Relaxed structures: P4/nmm HfSiS(001) on F-43m BeS(110)

4 cells of HfSiS(001) on 3 of BeS(110), with [110] along [001]; the film is strained by +3.8% and −2.1% in the plane and −0.3% along its normal. The learned potential PET-MAD placed the film on the substrate, for up to three pairs of terminations. DFT then relaxed up to 6 Å on each side of the interface, with the rest of the substrate held and the rest of the film rigid, and the same atoms of each slab alone.

The interface (33 Be, 16 Hf, 49 S and 16 Si atoms), relaxed in r2SCAN+rVV10:
114
Lattice="0 4.8647 0 -10.3196 0 0 0 0 48" pbc="T T F"
S -8.602 3.59 6.718
S -5.162 3.59 6.718
S -1.722 3.59 6.718
Be -6.882 4.526 7.209
Be -3.442 4.526 7.209
Be -0.002 4.526 7.209
S -10.318 1.22 8.526
S -6.878 1.22 8.526
S -3.438 1.22 8.526
Be -8.598 2.434 8.468
Be -5.158 2.434 8.468
Be -1.718 2.434 8.468
S -8.599 3.641 10.224
S -5.159 3.641 10.224
S -1.72 3.641 10.224
Be -6.879 4.861 10.255
Be -3.439 4.861 10.255
Be 0.001 4.861 10.255
S -6.88 1.216 11.948
S -3.44 1.216 11.948
S 0 1.216 11.948
Be -8.6 2.432 11.948
Be -5.16 2.432 11.948
Be -1.72 2.432 11.948
Be -6.88 0 13.668
Be -3.44 0 13.668
Be 0 0 13.668
S -8.6 3.648 13.668
S -5.16 3.648 13.668
S -1.72 3.648 13.668
S -6.88 1.216 15.388
S -3.44 1.216 15.388
S 0 1.216 15.388
Be -8.6 2.432 15.388
Be -5.16 2.432 15.388
Be -1.72 2.432 15.388
Be -6.88 0 17.108
Be -3.44 0 17.108
Be 0 0 17.108
S -8.6 3.648 17.108
S -5.16 3.648 17.108
S -1.72 3.648 17.108
S -6.88 1.216 18.828
S -3.44 1.216 18.828
S 0 1.216 18.828
Be -8.6 2.432 18.828
Be -5.16 2.432 18.828
Be -1.72 2.432 18.828
S -5.16 3.645 20.535
Be -6.883 4.86 20.526
Be -3.437 4.86 20.526
Be 0 4.86 20.53
S -8.602 3.639 20.551
S -1.718 3.639 20.551
S -6.881 1.23 22.25
S -3.438 1.23 22.249
S 0 1.215 22.267
Be -8.6 2.436 22.317
Be -5.159 2.446 22.29
Be -1.719 2.436 22.317
Be 0 4.543 23.615
Be -6.886 4.573 23.602
Be -3.433 4.573 23.602
S -5.159 3.619 24.009
S -8.591 3.595 24.062
S -1.728 3.595 24.062
S -7.729 0.668 27.2
S -2.597 0.668 27.2
S -0.003 3.095 27.236
S -5.163 3.088 27.283
Hf -5.163 0.662 28.23
Hf -0.003 0.665 28.217
Hf -7.741 3.096 28.214
Hf -2.585 3.096 28.214
Si -9.033 1.88 30.333
Si -6.456 1.881 30.339
Si -3.87 1.88 30.339
Si -1.293 1.88 30.333
Si -9.033 4.313 30.333
Si -6.456 4.312 30.339
Si -3.87 4.312 30.339
Si -1.293 4.313 30.333
Hf -7.743 0.664 32.488
Hf -2.583 0.664 32.488
Hf -5.163 3.096 32.488
Hf -0.003 3.096 32.488
S -5.163 0.664 33.374
S -0.003 0.664 33.374
S -7.743 3.096 33.374
S -2.583 3.096 33.374
S -7.744 0.664 35.295
S -2.584 0.664 35.295
S -5.164 3.096 35.295
S -0.004 3.096 35.295
Hf -5.164 0.663 36.181
Hf -0.004 0.663 36.181
Hf -7.744 3.096 36.181
Hf -2.584 3.096 36.181
Si -9.035 1.881 38.302
Si -6.454 1.881 38.303
Si -3.875 1.881 38.302
Si -1.294 1.881 38.303
Si -9.034 4.313 38.303
Si -6.455 4.314 38.302
Si -3.874 4.313 38.303
Si -1.295 4.314 38.302
Hf -7.744 0.665 40.414
Hf -2.584 0.665 40.414
Hf -5.164 3.097 40.414
Hf -0.004 3.097 40.414
S -5.165 0.664 41.388
S -0.005 0.664 41.388
S -7.745 3.097 41.388
S -2.585 3.097 41.388

The strained slab of P4/nmm HfSiS(001) alone (16 Hf, 16 S and 16 Si atoms), relaxed in r2SCAN+rVV10:
48
Lattice="0 4.8647 0 -10.3196 0 0 0 0 28" pbc="T T F"
S -7.742 0.669 6.884
S -2.583 0.669 6.884
S -5.163 3.101 6.884
S -0.003 3.101 6.884
Hf -5.162 0.669 7.884
Hf -0.003 0.669 7.884
Hf -7.742 3.101 7.884
Hf -2.583 3.101 7.884
Si -9.032 1.885 10.002
Si -6.452 1.885 10.002
Si -3.872 1.885 10.002
Si -1.293 1.885 10.002
Si -9.032 4.317 10.002
Si -6.452 4.317 10.002
Si -3.873 4.317 10.002
Si -1.292 4.317 10.002
Hf -7.742 0.669 12.154
Hf -2.583 0.669 12.154
Hf -5.162 3.101 12.154
Hf -0.003 3.101 12.154
S -5.162 0.669 13.04
S -0.003 0.669 13.04
S -7.742 3.101 13.04
S -2.582 3.101 13.04
S -7.743 0.669 14.96
S -2.583 0.669 14.96
S -5.163 3.101 14.96
S -0.003 3.101 14.96
Hf -5.163 0.668 15.847
Hf -0.003 0.668 15.847
Hf -7.743 3.101 15.847
Hf -2.583 3.101 15.847
Si -9.034 1.886 17.968
Si -6.453 1.886 17.968
Si -3.874 1.886 17.968
Si -1.294 1.886 17.968
Si -9.033 4.318 17.968
Si -6.454 4.319 17.968
Si -3.874 4.318 17.968
Si -1.294 4.319 17.968
Hf -7.744 0.67 20.08
Hf -2.584 0.67 20.08
Hf -5.164 3.102 20.08
Hf -0.004 3.102 20.08
S -5.165 0.669 21.053
S -0.005 0.669 21.053
S -7.744 3.102 21.053
S -2.585 3.102 21.053
